Relaxed surfaces of ZrWCo (Imma)

Miller indices refer to the conventional cell with roughly a = 5.2 Å, b = 5.1 Å, c = 7.3 Å. A slab's termination, or an adsorbate's site, needn't be the most stable one. Unless it was free, the lattice is the bulk crystal's, which may come from another functional.

A (101) slab (32 Co, 32 W and 32 Zr atoms), relaxed in r2SCAN:
96
Lattice="9.0063 0 0 0 10.1757 0 0 0 32.0948" pbc="T T F"
Co 0.814 6.377 7.708
Co 5.348 8.904 7.705
Zr 3.807 1.221 8.209
Zr 8.324 3.919 8.211
Zr 3.772 6.429 8.156
Zr 8.276 8.887 8.156
W 1.536 0.034 9.636
W 6.081 0.031 9.626
W 1.563 2.525 9.623
W 6.086 2.562 9.637
W 1.615 5.057 9.637
W 6.033 5.055 9.646
W 1.549 7.648 9.62
W 6.068 7.608 9.614
Co 8.328 1.298 9.719
Co 3.834 3.779 9.716
Co 8.29 6.343 9.713
Co 3.782 8.923 9.677
Zr 3.775 1.271 11.244
Zr 8.296 3.829 11.246
Zr 3.79 6.371 11.238
Zr 8.288 8.9 11.236
Co 6.759 1.285 11.786
Co 2.259 3.806 11.808
Co 6.763 6.358 11.781
Co 2.252 8.911 11.792
Zr 0.761 1.277 12.326
Zr 5.27 3.814 12.331
Zr 0.768 6.359 12.315
Zr 5.273 8.908 12.309
W 2.976 0 13.919
W 7.477 0.007 13.908
Co 5.224 1.274 13.933
W 2.978 2.545 13.924
W 7.483 2.544 13.919
Co 0.733 3.817 13.916
W 2.98 5.085 13.916
W 7.479 5.09 13.913
Co 5.224 6.36 13.924
W 2.977 7.635 13.909
W 7.477 7.631 13.907
Co 0.729 8.905 13.899
Zr 0.676 1.271 15.512
Zr 5.192 3.813 15.526
Zr 0.678 6.359 15.502
Zr 5.189 8.906 15.509
Co 3.691 1.272 16.05
Co 3.689 6.36 16.037
Co 8.176 8.904 16.044
Co 8.178 3.815 16.057
Zr 6.678 1.269 16.585
Zr 2.182 3.816 16.592
Zr 6.674 6.362 16.568
Zr 2.184 8.904 16.582
W 8.89 0 18.176
Co 2.131 1.27 18.195
W 4.39 2.544 18.187
W 8.89 2.54 18.185
Co 6.643 3.816 18.171
W 4.388 5.085 18.182
W 8.887 5.09 18.178
Co 2.127 6.358 18.178
W 4.384 7.632 18.175
W 8.889 7.63 18.171
Co 6.643 8.901 18.161
W 4.39 10.168 18.186
Zr 6.594 1.267 19.785
Zr 2.092 3.816 19.779
Zr 6.597 6.361 19.763
Zr 2.099 8.898 19.768
Co 0.608 1.265 20.303
Co 5.104 3.817 20.313
Co 0.602 6.369 20.286
Co 5.107 8.891 20.308
Zr 3.571 6.347 20.848
Zr 8.092 8.904 20.849
Zr 3.578 1.275 20.858
Zr 8.077 3.804 20.856
Co 8.084 1.253 22.417
Co 3.577 3.832 22.38
W 5.834 5.121 22.448
Co 8.033 6.396 22.378
Co 3.538 8.877 22.375
W 1.311 2.527 22.474
W 5.799 2.568 22.48
W 1.246 5.119 22.458
W 5.781 7.613 22.458
W 1.298 7.651 22.471
W 1.323 10.141 22.457
W 5.785 10.144 22.468
Zr 3.59 1.29 23.937
Zr 8.094 3.746 23.94
Zr 3.543 6.254 23.883
Zr 8.059 8.954 23.885
Co 6.52 1.271 24.389
Co 2.042 3.797 24.386

A (101) slab (16 Co, 16 W and 16 Zr atoms, net moment 0.6 μB), relaxed in r2SCAN with the first 24 atoms held:
48
Lattice="5.0879 0 0 0 9.0063 0 0 0 31.5533" pbc="T T F"
Co 1.272 2.245 11.785
Co 3.816 6.762 11.77
Zr 3.816 0.742 12.311
Zr 1.272 5.256 12.319
Co 1.272 0.72 13.903
W 0 2.967 13.912
W 2.544 2.967 13.912
Co 3.816 5.213 13.921
W 0 7.47 13.912
W 2.544 7.47 13.912
Zr 3.816 0.677 15.505
Zr 1.272 5.191 15.513
Co 3.816 3.689 16.04
Co 1.272 8.178 16.055
Zr 1.272 2.184 16.589
Zr 3.816 6.675 16.581
Co 3.816 2.141 18.191
W 0 4.397 18.182
W 2.544 4.397 18.182
Co 1.272 6.653 18.173
W 0 8.9 18.182
W 2.544 8.9 18.182
Zr 1.272 2.119 19.783
Zr 3.816 6.61 19.775
Co 3.816 0.825 7.724
Co 1.272 5.313 7.705
Zr 3.816 3.799 8.137
Zr 1.272 8.31 8.134
W 0.008 1.57 9.626
W 2.536 1.57 9.626
W 2.55 6.065 9.627
W 5.082 6.065 9.627
Co 1.272 3.799 9.721
Co 3.816 8.301 9.726
Zr 3.816 3.783 11.248
Zr 1.272 8.288 11.239
Co 3.816 0.625 20.296
Co 1.272 5.121 20.314
Zr 3.816 3.599 20.861
Zr 1.272 8.109 20.866
Co 1.272 3.567 22.408
Co 3.816 8.068 22.418
W 0.004 1.32 22.476
W 2.54 1.32 22.476
W 2.548 5.825 22.472
W 5.084 5.825 22.472
Zr 3.816 3.58 23.864
Zr 1.272 8.109 23.87

A (011) slab (24 Co, 24 W and 24 Zr atoms), relaxed in r2SCAN with the first 24 atoms held:
72
Lattice="10.3441 0 0 -4.9932 9.0591 0 0 0 25.9625" pbc="T T F"
Zr 3.951 0.721 11.684
Zr 9.113 0.727 11.676
Zr 1.445 5.257 11.676
Zr 6.626 5.251 11.684
W -1.165 3.743 12.198
W 4.007 3.743 12.198
W -3.661 8.273 12.198
W 1.511 8.273 12.198
Zr 1.388 2.235 12.712
Zr 6.57 2.229 12.72
Zr -1.099 6.759 12.72
Zr 4.063 6.765 12.712
Co -1.174 2.209 14.285
Co 4.01 2.225 14.286
W -2.416 4.482 14.286
Co 0.174 4.491 14.285
W 2.756 4.482 14.286
Co 5.338 4.473 14.286
Co 1.502 6.739 14.285
Co -3.658 6.755 14.286
W -4.913 9.012 14.286
Co -2.331 9.002 14.286
W 0.259 9.012 14.286
Co 2.85 9.021 14.285
Zr -1.215 3.773 7.577
Zr 3.945 3.78 7.577
Zr -3.723 8.309 7.577
Zr 1.46 8.302 7.577
W 1.332 2.268 8.076
W 6.522 2.258 8.089
W -1.147 6.787 8.089
W 4.008 6.797 8.076
Zr 3.874 0.767 8.581
Zr 9.056 0.761 8.595
Zr 1.387 5.291 8.595
Zr 6.549 5.296 8.581
Co 1.315 0.731 10.103
Co 6.513 0.753 10.112
W 0.07 3.014 10.082
Co 2.67 3.025 10.103
W 5.241 3.014 10.088
Co 7.835 2.992 10.112
Co -1.156 5.282 10.112
Co 3.991 5.261 10.103
W -2.428 7.544 10.088
Co 0.167 7.522 10.112
W 2.745 7.543 10.082
Co 5.346 7.554 10.103
Zr 1.413 2.221 15.827
Zr 6.587 2.219 15.847
Zr -1.081 6.749 15.847
Zr 4.088 6.75 15.827
W 3.939 0.728 16.359
W 9.108 0.73 16.36
W 1.44 5.26 16.36
W 6.614 5.258 16.359
Zr 4.024 3.733 17.034
Zr -3.644 8.262 17.034
Zr -1.158 3.739 17.067
Zr 1.518 8.268 17.067
Co 0.187 1.473 18.227
Co 1.476 3.654 18.227
Co 2.863 6.003 18.227
Co 4.151 8.184 18.227
Co 5.348 1.468 18.275
Co 6.646 3.667 18.275
Co -2.321 5.998 18.275
Co -1.022 8.197 18.275
W 2.689 1.467 18.366
W 7.862 1.466 18.374
W 0.194 5.995 18.374
W 5.364 5.996 18.366

A (110) slab (24 Co, 24 W and 24 Zr atoms), relaxed in r2SCAN:
72
Lattice="10.3441 0 0 0.0119 10.3441 0 0 0 25.9858" pbc="T T F"
W 0.022 5.345 7.678
W 5.204 5.385 7.7
Co 7.65 5.293 7.821
Co 2.442 5.353 7.87
Zr 1.307 2.728 8.491
Zr 6.519 2.751 8.467
Zr 1.434 7.846 8.519
Zr 6.638 7.841 8.491
W 3.997 4.011 9.302
W 9.168 4.021 9.329
Co 3.991 6.685 9.338
Co 9.202 6.695 9.314
Co 4.013 1.39 9.382
Co 9.153 1.398 9.432
W 4.025 9.27 9.384
W 9.168 9.301 9.363
Zr 1.423 0.124 10.28
Zr 6.61 0.147 10.269
Zr 1.405 5.295 10.302
Zr 6.563 5.328 10.29
W 2.757 2.723 11.121
W 7.922 2.752 11.137
W 2.756 7.963 11.146
Co 5.343 7.952 11.147
W 7.921 7.969 11.13
Co 0.171 2.762 11.152
Co 5.353 2.78 11.155
Co 0.175 7.96 11.177
Zr 4.083 0.19 12.09
Zr 9.261 0.188 12.083
Zr 4.047 5.369 12.104
Zr 9.206 5.39 12.099
W 1.516 1.491 12.975
W 6.686 1.5 12.979
Co 1.527 4.095 12.999
Co 6.673 4.095 12.987
W 1.514 6.69 13.007
W 6.683 6.699 13.011
Co 1.514 9.262 12.994
Co 6.698 9.272 12.992
Zr 4.152 2.821 13.882
Zr 9.338 2.799 13.887
Zr 4.117 8 13.896
Zr 9.283 8.002 13.904
Co 2.857 0.238 14.839
W 5.445 0.227 14.84
Co 8.024 0.23 14.809
W 0.278 5.438 14.849
Co 2.847 5.409 14.831
Co 8.028 5.428 14.834
W 0.279 0.221 14.856
W 5.443 5.467 14.865
Zr 1.637 2.862 15.696
Zr 6.795 2.895 15.684
Zr 1.589 8.043 15.717
Zr 6.777 8.066 15.706
Co 4.209 1.505 16.648
Co 4.187 6.799 16.604
Co 9.391 6.792 16.554
W 9.388 9.234 16.623
W 4.187 9.264 16.602
Co 9.343 1.495 16.672
W 4.203 4.179 16.684
W 9.376 4.169 16.657
Zr 1.563 0.349 17.495
Zr 6.765 0.344 17.467
Zr 1.681 5.439 17.519
Zr 6.893 5.462 17.495
Co 5.758 2.837 18.116
Co 0.551 2.897 18.165
W 2.996 2.805 18.286
W 8.178 2.845 18.308

A (121) slab (24 Co, 24 W and 24 Zr atoms, net moment 0.6 μB), relaxed in r2SCAN with the first 24 atoms held:
72
Lattice="9.0063 0 0 2.8606 9.9407 0 0 0 27.3021" pbc="T T F"
Zr 8.329 1.355 11.871
Zr 9.748 6.318 11.875
Co 5.317 0.895 12.145
W 1.536 3.374 12.148
W 6.04 3.374 12.148
W 2.967 8.344 12.148
W 7.47 8.344 12.148
Co 6.762 5.853 12.152
Zr 2.331 0.43 12.422
Zr 3.75 5.394 12.426
Co 8.286 4.033 13.237
Co 9.726 8.988 13.246
Zr 3.815 2.65 14.061
Zr 5.256 7.627 14.056
Co 0.828 2.185 14.338
W 1.536 4.676 14.334
W 6.04 4.676 14.334
Co 2.245 7.168 14.33
W 2.967 9.646 14.334
W 7.47 9.646 14.334
Zr 6.823 1.725 14.611
Zr 8.264 6.703 14.607
Co 2.353 0.365 15.422
Co 3.793 5.319 15.431
Zr 9.695 3.633 7.598
Zr 11.145 8.589 7.593
W 1.535 0.729 7.878
W 6.105 0.727 7.895
Co 6.764 3.32 7.936
W 3.003 5.69 7.884
W 7.52 5.692 7.909
Co 8.283 8.276 7.964
Zr 3.742 2.789 8.068
Zr 5.199 7.77 8.072
Co 8.308 1.373 8.792
Co 9.735 6.333 8.808
Zr 3.81 0.059 9.689
Zr 5.241 5.023 9.683
W 1.546 2.086 9.923
Co 2.233 4.553 9.95
W 2.979 7.047 9.916
W 6.015 2.051 9.952
W 7.446 7.033 9.959
Co 3.703 9.516 9.959
Zr 8.252 4.104 10.242
Zr 9.681 9.069 10.249
Co 3.784 2.716 11.071
Co 5.207 7.714 11.056
Zr 8.324 3.949 16.239
Zr 9.747 8.91 16.242
W 9.119 1.023 16.519
Co 5.307 3.504 16.526
W 10.56 5.986 16.522
Co 6.772 8.461 16.548
W 4.614 0.984 16.559
W 6.038 5.967 16.562
Zr 2.335 3.018 16.773
Zr 3.773 7.986 16.77
Co 6.85 1.699 17.693
Co 8.284 6.666 17.71
Zr 2.373 0.29 18.45
Zr 3.805 5.242 18.44
Co 9.756 4.696 18.515
Co 11.225 9.678 18.498
W 9.072 2.32 18.65
W 4.619 2.36 18.644
W 10.508 7.285 18.638
W 6.053 7.332 18.655
Zr 6.924 4.45 18.93
Zr 8.372 9.425 18.93
Co 2.361 2.906 19.397
Co 3.791 7.908 19.366

A (112) slab (32 Co, 32 W and 32 Zr atoms), relaxed in r2SCAN with the first 48 atoms held:
96
Lattice="10.3441 0 0 -0.3458 14.6331 0 0 0 24.0627" pbc="T T F"
Zr 1.231 2.683 10.096
Zr 6.393 2.682 10.105
Zr 3.774 4.512 10.095
Zr 8.956 4.512 10.085
Co 5.006 7.248 10.101
W 2.416 7.255 10.095
W 7.588 7.255 10.095
Co 10.17 7.263 10.089
Zr 1.058 9.999 10.096
Zr 6.22 9.999 10.105
Zr 3.601 11.828 10.095
Zr 8.783 11.829 10.085
W 2.243 14.572 10.095
Co 4.833 14.565 10.101
W 7.415 14.572 10.095
Co 9.997 14.579 10.089
W 3.84 1.738 11.388
W 9.012 1.738 11.388
Co 1.174 5.389 11.392
Co 6.334 5.403 11.384
W 3.667 9.054 11.388
W 8.839 9.054 11.388
Co 1.001 12.705 11.392
Co 6.161 12.719 11.384
Zr 1.287 0.793 12.671
Zr 6.45 0.792 12.68
W -0.08 3.536 12.681
Co 2.501 3.543 12.675
W 5.092 3.536 12.681
Co 7.682 3.529 12.687
Zr 3.733 6.28 12.681
Zr 8.896 6.28 12.691
Zr 1.115 8.109 12.671
Zr 6.277 8.109 12.68
Co 7.509 10.846 12.687
W -0.253 10.853 12.681
Co 2.328 10.86 12.675
W 4.919 10.853 12.681
Zr 3.561 13.596 12.681
Zr 8.723 13.596 12.691
Co 3.849 1.669 13.977
Co 9.009 1.684 13.969
W 1.171 5.335 13.973
W 6.343 5.335 13.973
Co 3.676 8.986 13.977
Co 8.836 9 13.969
W 0.998 12.651 13.973
W 6.17 12.651 13.973
Zr 1.421 1.029 7.641
Zr 6.636 1.063 7.642
W 4.995 3.598 7.648
Zr 3.793 6.386 7.631
Zr 8.95 6.36 7.611
Zr 1.248 8.346 7.641
Zr 6.464 8.38 7.642
W 4.822 10.914 7.648
Zr 3.62 13.703 7.631
Zr 8.777 13.677 7.611
W 10.193 3.589 7.657
W 10.02 10.906 7.657
Co 2.525 3.618 7.758
Co 7.714 3.617 7.791
Co 2.352 10.934 7.758
Co 7.541 10.934 7.791
W 1.149 5.498 8.731
W 6.31 5.477 8.739
W 0.977 12.815 8.731
W 6.138 12.793 8.739
Co 3.915 1.762 8.771
Co 9.102 1.76 8.773
Co 3.742 9.078 8.771
Co 8.929 9.076 8.773
Zr 1.254 2.525 15.249
Co 10.157 7.139 15.187
Co 4.99 7.167 15.168
Zr 1.082 9.842 15.249
Co 4.818 14.483 15.168
Co 9.984 14.455 15.187
Zr 6.415 2.52 15.258
Zr 3.805 4.419 15.306
Zr 8.974 4.427 15.307
W 2.377 7.149 15.309
W 7.544 7.136 15.313
Zr 6.243 9.836 15.258
Zr 3.632 11.735 15.306
Zr 8.801 11.744 15.307
W 2.204 14.466 15.309
W 7.371 14.452 15.313
W 3.921 1.603 16.348
W 9.119 1.584 16.319
W 3.748 8.92 16.348
W 8.946 8.901 16.319
Co 1.202 5.109 16.37
Co 6.372 5.135 16.37
Co 1.029 12.426 16.37
Co 6.199 12.452 16.37

A (001) slab (16 Co, 16 W and 16 Zr atoms), relaxed in r2SCAN with the first 18 atoms held:
48
Lattice="5.0879 0 0 0 10.5214 0 0 0 28.7195" pbc="T T F"
W 0 2.63 12.083
W 2.544 2.63 12.083
W 0 7.891 12.083
W 2.544 7.891 12.083
Zr 3.816 0 12.997
Zr 3.816 5.261 12.997
Co 1.272 1.305 13.909
Co 1.272 3.956 13.909
Co 1.272 6.566 13.909
Co 1.272 9.216 13.909
Zr 3.816 2.63 14.81
Zr 3.816 7.891 14.81
W 0 0 15.738
W 2.544 0 15.738
W 0 5.261 15.738
W 2.544 5.261 15.738
Zr 1.272 2.63 16.666
Zr 1.272 7.891 16.666
Zr 3.816 2.63 7.661
Zr 3.816 7.891 7.661
W 2.562 0 8.414
W 5.069 0 8.414
W 2.562 5.261 8.414
W 5.069 5.261 8.414
Zr 1.272 2.63 9.398
Zr 1.272 7.891 9.398
Co 3.816 1.291 10.25
Co 3.816 3.97 10.25
Co 3.816 6.552 10.25
Co 3.816 9.23 10.25
Zr 1.272 0 11.128
Zr 1.272 5.261 11.128
Co 3.816 1.3 17.569
Co 3.816 3.961 17.569
Co 3.816 6.56 17.569
Co 3.816 9.222 17.569
Zr 1.272 0 18.495
Zr 1.272 5.261 18.495
W 2.567 2.63 19.389
W 5.065 2.63 19.389
W 2.567 7.891 19.389
W 5.065 7.891 19.389
Zr 3.816 0 20.31
Zr 3.816 5.261 20.31
Co 1.272 1.242 20.969
Co 1.272 4.019 20.969
Co 1.272 6.502 20.969
Co 1.272 9.28 20.969

A (010) slab (24 Co, 24 W and 24 Zr atoms), relaxed in r2SCAN with the first 24 atoms held:
72
Lattice="9.0063 0 0 -2.8606 8.5399 0 0 0 28.9916" pbc="T T F"
W 1.536 2.135 12.588
W 6.04 2.135 12.588
W 0.106 6.405 12.588
W 4.609 6.405 12.588
Zr 8.264 0.534 13.86
Co 3.793 2.144 13.86
Zr -0.677 3.728 13.86
Co 5.317 4.263 13.86
Zr 2.331 4.804 13.86
Co -2.141 6.414 13.86
Zr 2.396 7.998 13.86
Co -0.616 8.532 13.86
W 1.536 2.135 15.132
W 6.04 2.135 15.132
W 0.106 6.405 15.132
W 4.609 6.405 15.132
Co 6.762 0.007 16.404
Zr 3.75 0.542 16.404
Co 8.286 2.126 16.404
Zr 3.815 3.736 16.404
Co 0.828 4.277 16.404
Zr 6.823 4.812 16.404
Co 2.353 6.396 16.404
Zr -2.119 8.006 16.404
W 1.721 2.003 7.636
W 5.903 2.233 7.632
W 4.793 6.272 7.636
W -0.03 6.503 7.632
Zr 8.334 0.483 8.692
Zr -0.749 3.78 8.67
Zr 2.401 4.753 8.692
Zr 2.324 8.05 8.67
Co 3.793 2.146 8.777
Co 5.316 4.261 8.777
Co -2.14 6.416 8.777
Co -0.618 8.531 8.777
W 6.122 2.076 10.003
W 1.453 2.195 10.011
W 0.188 6.346 10.003
W 4.526 6.465 10.011
Co 6.759 0.006 11.323
Zr 3.75 0.542 11.283
Co 8.287 2.129 11.323
Zr 3.815 3.736 11.288
Co 0.826 4.276 11.323
Zr 6.823 4.812 11.283
Co 2.353 6.399 11.323
Zr -2.119 8.006 11.288
W 1.551 2.125 17.672
W 6.027 2.144 17.671
W 0.093 6.414 17.671
W 4.623 6.395 17.672
Zr 8.27 0.53 18.92
Zr -0.681 3.731 18.905
Zr 2.337 4.8 18.92
Zr 2.392 8.001 18.905
Co 3.793 2.147 18.982
Co 5.314 4.262 18.982
Co -2.141 6.417 18.982
Co -0.619 8.532 18.982
W 1.52 2.147 20.255
W 6.056 2.123 20.25
W 0.123 6.393 20.25
W 4.593 6.417 20.255
Co 6.769 0.001 21.211
Co 8.295 2.121 21.211
Co 0.835 4.271 21.211
Co 2.361 6.391 21.211
Zr 3.806 0.501 21.367
Zr 3.818 3.733 21.356
Zr 6.879 4.771 21.367
Zr -2.115 8.003 21.356

A (103) slab (24 Co, 24 W and 24 Zr atoms), relaxed in r2SCAN:
72
Lattice="5.0879 0 0 0 17.3929 0 0 0 28.2554" pbc="T T F"
Co 3.816 0.39 7.883
Zr 3.816 5.125 8.386
Zr 1.272 13.749 8.421
W 2.579 2.417 8.647
W 5.052 2.417 8.647
Co 1.272 6.854 8.691
W 0.012 11.08 8.679
W 2.532 11.08 8.679
Co 3.816 15.451 8.699
Zr 3.816 8.344 8.94
Zr 1.272 17.038 8.896
Co 1.272 4.368 9.633
Co 3.816 13.008 9.704
Zr 3.816 0.403 10.549
Zr 1.272 9.136 10.573
Co 1.272 1.958 10.817
W 2.55 6.319 10.781
W 5.082 6.319 10.781
Co 3.816 10.699 10.845
W 0.005 14.995 10.799
W 2.539 14.995 10.799
Zr 3.816 3.534 11.073
Zr 1.272 12.216 11.111
Co 3.816 8.269 11.926
Co 1.272 16.97 11.888
Zr 1.272 4.317 12.734
Zr 3.816 13.008 12.763
W 0 1.533 13.027
W 2.544 1.533 13.027
Co 3.816 5.897 12.992
Co 1.272 14.559 13.013
W 2.545 10.234 13.055
W 5.087 10.234 13.055
Zr 1.272 7.463 13.278
Zr 3.816 16.151 13.283
Co 3.816 3.489 14.117
Co 1.272 12.202 14.138
Zr 3.816 8.227 14.977
Zr 1.272 16.933 14.972
Co 3.816 1.132 15.242
W 0.001 5.457 15.2
W 2.543 5.457 15.2
W 0 14.158 15.228
W 2.544 14.158 15.228
Co 1.272 9.794 15.263
Zr 1.272 2.683 15.492
Zr 3.816 11.374 15.52
Co 1.272 7.422 16.329
Co 3.816 16.114 16.367
Zr 3.816 3.475 17.143
Zr 1.272 12.156 17.182
Co 1.272 4.992 17.41
Co 3.816 13.733 17.438
W 2.549 0.696 17.456
W 5.083 0.696 17.456
W 0.006 9.372 17.473
W 2.538 9.372 17.473
Zr 3.816 6.555 17.682
Zr 1.272 15.288 17.706
Co 1.272 2.683 18.551
Co 3.816 11.323 18.622
Zr 1.272 7.347 19.315
Zr 3.816 16.046 19.359
Co 1.272 0.242 19.556
W 2.556 4.611 19.576
W 5.076 4.611 19.576
Co 3.816 8.836 19.563
W 0.035 13.274 19.608
W 2.508 13.274 19.608
Zr 3.816 1.943 19.834
Zr 1.272 10.565 19.869
Co 1.272 15.303 20.37

A (301) slab (32 Co, 32 W and 32 Zr atoms), relaxed in r2SCAN:
96
Lattice="5.0879 0 0 0 22.5526 0 0 0 28.6213" pbc="T T F"
Co 3.816 20.996 7.626
Zr 1.272 5.132 7.894
Zr 3.816 16.397 7.936
W 2.55 7.681 8.419
W 5.081 7.681 8.419
W 2.55 18.99 8.38
W 5.082 18.99 8.38
Co 1.272 2.004 8.482
Co 3.816 13.248 8.564
Zr 1.272 21.551 8.985
Zr 3.816 10.28 9.071
Co 3.816 5.677 9.281
Co 1.272 17.018 9.306
Zr 3.816 0.852 9.386
Zr 1.272 12.228 9.439
W 2.548 3.532 9.986
W 5.084 3.532 9.986
Co 1.272 9.191 10.028
W 0.005 14.879 10.042
W 2.539 14.879 10.042
Co 3.816 20.401 10.097
Zr 1.272 6.212 10.719
Zr 3.816 17.533 10.77
Co 1.272 1.449 10.9
Co 3.816 12.772 10.963
Zr 3.816 7.982 11.133
Zr 1.272 19.274 11.155
W 0 10.678 11.742
W 2.544 10.678 11.742
W 2.547 21.932 11.736
W 5.085 21.932 11.736
Co 3.816 4.983 11.751
Co 1.272 16.313 11.814
Zr 3.816 2.039 12.321
Zr 1.272 13.359 12.372
Co 1.272 8.593 12.611
Co 3.816 19.869 12.668
Zr 1.272 3.826 12.784
Zr 3.816 15.125 12.846
Co 1.272 0.841 13.429
W 2.545 6.49 13.461
W 5.087 6.49 13.461
Co 3.816 12.13 13.455
W 0 17.783 13.512
W 2.544 17.783 13.512
Zr 3.816 9.147 14.107
Zr 1.272 20.448 14.116
Co 3.816 4.396 14.295
Co 1.272 15.702 14.327
Zr 1.272 10.951 14.515
Zr 3.816 22.202 14.505
W 0 2.315 15.11
W 2.544 2.315 15.11
Co 1.272 7.968 15.167
W 0.001 13.608 15.16
W 2.543 13.608 15.16
Co 3.816 19.257 15.193
Zr 1.272 4.973 15.776
Zr 3.816 16.272 15.838
Co 1.272 0.229 15.954
Co 3.816 11.505 16.01
Zr 3.816 6.739 16.25
Zr 1.272 18.059 16.301
Co 3.816 3.785 16.808
W 0 9.42 16.88
W 2.544 9.42 16.88
Co 1.272 15.115 16.871
W 0.003 20.718 16.886
W 2.541 20.718 16.886
Zr 3.816 0.824 17.467
Zr 1.272 12.116 17.489
Co 1.272 7.326 17.659
Co 3.816 18.649 17.721
Zr 1.272 2.565 17.852
Zr 3.816 13.886 17.903
Co 1.272 22.249 18.525
W 2.548 5.219 18.579
W 5.083 5.219 18.579
Co 3.816 10.907 18.594
W 0.004 16.566 18.636
W 2.54 16.566 18.636
Zr 3.816 7.87 19.183
Zr 1.272 19.246 19.236
Co 3.816 3.08 19.316
Co 1.272 14.421 19.341
Zr 1.272 9.818 19.55
Zr 3.816 21.1 19.637
Co 1.272 6.85 20.058
Co 3.816 18.094 20.14
W 0.006 1.108 20.242
W 2.538 1.108 20.242
W 0.006 12.416 20.203
W 2.538 12.416 20.203
Zr 1.272 3.701 20.686
Zr 3.816 14.966 20.728
Co 1.272 21.654 20.996

A (100) slab (16 Co, 16 W and 16 Zr atoms), relaxed in r2SCAN with the first 24 atoms held:
48
Lattice="5.0879 0 0 0 14.6203 0 0 0 24.1961" pbc="T T F"
Zr 3.816 0.914 10.13
W 0 3.655 10.13
W 2.544 3.655 10.13
Zr 1.272 6.396 10.13
Zr 3.816 8.224 10.13
W 0 10.965 10.13
W 2.544 10.965 10.13
Zr 1.272 13.706 10.13
Co 1.272 1.826 11.435
Co 3.816 5.484 11.435
Co 1.272 9.136 11.435
Co 3.816 12.794 11.435
W 0 0 12.761
W 2.544 0 12.761
Zr 3.816 2.727 12.761
Zr 1.272 4.583 12.761
W 0 7.31 12.761
W 2.544 7.31 12.761
Zr 3.816 10.037 12.761
Zr 1.272 11.893 12.761
Co 1.272 1.826 14.086
Co 3.816 5.484 14.086
Co 1.272 9.136 14.086
Co 3.816 12.794 14.086
W 0 0 7.566
W 2.544 0 7.566
Zr 3.816 2.607 7.632
Zr 1.272 4.703 7.632
W 0 7.31 7.566
W 2.544 7.31 7.566
Zr 3.816 9.917 7.632
Zr 1.272 12.013 7.632
Co 1.272 1.828 8.792
Co 3.816 5.482 8.792
Co 1.272 9.139 8.792
Co 3.816 12.792 8.792
Zr 3.816 0.951 15.362
W 0 3.655 15.432
W 2.544 3.655 15.432
Zr 1.272 6.359 15.362
Zr 3.816 8.261 15.362
W 0 10.965 15.432
W 2.544 10.965 15.432
Zr 1.272 13.67 15.362
Co 1.272 1.807 16.553
Co 3.816 5.503 16.553
Co 1.272 9.117 16.553
Co 3.816 12.813 16.553
